Relaxed structures: P-6m2 ZrTe(11-20) on Fm-3m NaCl(100)

3 cells of ZrTe(11-20) on 5 of NaCl(100), with [0001] along [011]; the film is strained by +1.3% and −0.2% in the plane and −0.6% along its normal. The learned potential PET-MAD placed the film on the substrate, for up to three pairs of terminations. DFT then relaxed up to 6 Å on each side of the interface, with the rest of the substrate held and the rest of the film rigid, and the same atoms of each slab alone.

The interface (35 Cl, 35 Na, 21 Te and 21 Zr atoms), relaxed in r2SCAN+rVV10:
112
Lattice="3.9255 0 0 0 19.6273 0 0 0 44.8" pbc="T T F"
Cl 1.966 1.96 6.671
Cl 1.966 5.886 6.671
Cl 1.966 9.811 6.671
Cl 1.966 13.737 6.671
Cl 1.966 17.662 6.671
Na 0.003 -0.001 6.778
Na 0.003 3.924 6.778
Na 0.003 7.85 6.778
Na 0.003 11.775 6.778
Na 0.003 15.701 6.778
Cl 0.003 -0.001 9.517
Na 1.974 1.968 9.485
Cl 0.003 3.925 9.517
Na 1.974 5.893 9.485
Cl 0.003 7.85 9.517
Na 1.974 9.819 9.485
Cl 0.003 11.776 9.517
Na 1.974 13.744 9.485
Cl 0.003 15.701 9.517
Na 1.974 17.669 9.485
Na 0 0 12.284
Cl 1.963 1.963 12.284
Na 0 3.925 12.284
Cl 1.963 5.888 12.284
Na 0 7.851 12.284
Cl 1.963 9.814 12.284
Na 0 11.776 12.284
Cl 1.963 13.739 12.284
Na 0 15.702 12.284
Cl 1.963 17.665 12.284
Cl 0 0 15.059
Na 1.963 1.963 15.059
Cl 0 3.925 15.059
Na 1.963 5.888 15.059
Cl 0 7.851 15.059
Na 1.963 9.814 15.059
Cl 0 11.776 15.059
Na 1.963 13.739 15.059
Cl 0 15.702 15.059
Na 1.963 17.665 15.059
Na 0 0 17.835
Cl 1.963 1.963 17.835
Na 0 3.925 17.835
Cl 1.963 5.888 17.835
Na 0 7.851 17.835
Cl 1.963 9.814 17.835
Na 0 11.776 17.835
Cl 1.963 13.739 17.835
Na 0 15.702 17.835
Cl 1.963 17.665 17.835
Na 1.969 5.982 20.519
Na 1.969 13.714 20.536
Na 1.967 2.02 20.61
Cl 0.005 3.891 20.637
Cl 0.006 7.924 20.586
Na 1.969 9.775 20.579
Cl 0.007 11.678 20.592
Cl 0.006 15.722 20.64
Na 1.968 17.579 20.875
Cl 0.004 0.051 20.951
Cl 1.974 6.131 23.092
Cl 1.975 13.508 23.122
Na 0.01 4.353 23.414
Na 0.012 11.689 23.373
Na 0.013 15.235 23.641
Na 0.003 0.485 23.675
Na 0.011 7.812 23.894
Cl 1.978 17.136 23.915
Cl 1.972 2.495 24.149
Cl 1.975 9.785 24.142
Te 0.016 5.779 26.311
Te 0.016 12.647 26.296
Te 0.017 19.121 26.413
Zr 1.98 16.982 26.65
Zr 1.979 3.661 26.794
Zr 1.979 10.548 26.845
Zr 1.979 6.76 28.332
Te 0.017 8.995 28.265
Te 0.017 15.671 28.314
Zr 1.98 0.307 28.442
Te 0.017 2.465 28.441
Zr 1.979 13.466 28.37
Te 0.017 5.792 30.247
Zr 1.98 10.142 30.177
Te 0.017 12.336 30.228
Zr 1.98 16.706 30.237
Zr 1.98 3.629 30.253
Te 0.017 18.856 30.287
Zr 1.98 0.347 32.118
Te 0.017 2.528 32.118
Zr 1.98 6.89 32.118
Te 0.017 9.07 32.118
Zr 1.98 13.432 32.118
Te 0.017 15.613 32.118
Zr 1.98 3.673 33.99
Te 0.016 5.839 34.016
Zr 1.98 10.216 33.99
Te 0.016 12.381 34.016
Zr 1.98 16.758 33.99
Te 0.016 18.923 34.016
Zr 1.978 0.34 35.919
Te 0.015 2.565 35.895
Zr 1.978 6.882 35.919
Te 0.015 9.108 35.895
Zr 1.978 13.425 35.919
Te 0.015 15.65 35.895
Zr 1.975 4.169 37.242
Zr 1.975 10.711 37.242
Zr 1.975 17.254 37.242
Te 0.015 6.105 38.128
Te 0.015 12.647 38.128
Te 0.015 19.189 38.128

The strained slab of P-6m2 ZrTe(11-20) alone (21 Te and 21 Zr atoms), relaxed in r2SCAN+rVV10:
42
Lattice="3.9255 0 0 0 19.6273 0 0 0 25.6" pbc="T T F"
Te 0.025 5.993 6.845
Te 0.025 12.536 6.845
Te 0.025 19.078 6.846
Zr 1.988 4.046 7.697
Zr 1.988 10.588 7.697
Zr 1.988 17.131 7.697
Zr 1.988 0.284 9.021
Te 0.025 2.466 9.031
Zr 1.988 6.827 9.021
Te 0.025 9.009 9.031
Zr 1.988 13.369 9.021
Te 0.025 15.551 9.031
Zr 1.988 3.607 10.917
Te 0.025 5.787 10.93
Zr 1.988 10.15 10.917
Te 0.025 12.329 10.93
Zr 1.988 16.692 10.917
Te 0.025 18.872 10.93
Zr 1.988 0.32 12.8
Te 0.025 2.501 12.8
Zr 1.988 6.863 12.8
Te 0.025 9.043 12.8
Zr 1.988 13.405 12.8
Te 0.025 15.586 12.8
Zr 1.988 3.647 14.672
Te 0.024 5.812 14.697
Zr 1.988 10.189 14.672
Te 0.024 12.354 14.697
Zr 1.988 16.731 14.672
Te 0.024 18.897 14.697
Zr 1.986 0.313 16.601
Te 0.023 2.538 16.576
Zr 1.986 6.855 16.601
Te 0.023 9.081 16.576
Zr 1.986 13.398 16.601
Te 0.023 15.623 16.576
Zr 1.983 4.142 17.924
Zr 1.983 10.684 17.924
Zr 1.983 17.227 17.924
Te 0.023 6.078 18.81
Te 0.023 12.62 18.81
Te 0.023 19.163 18.81
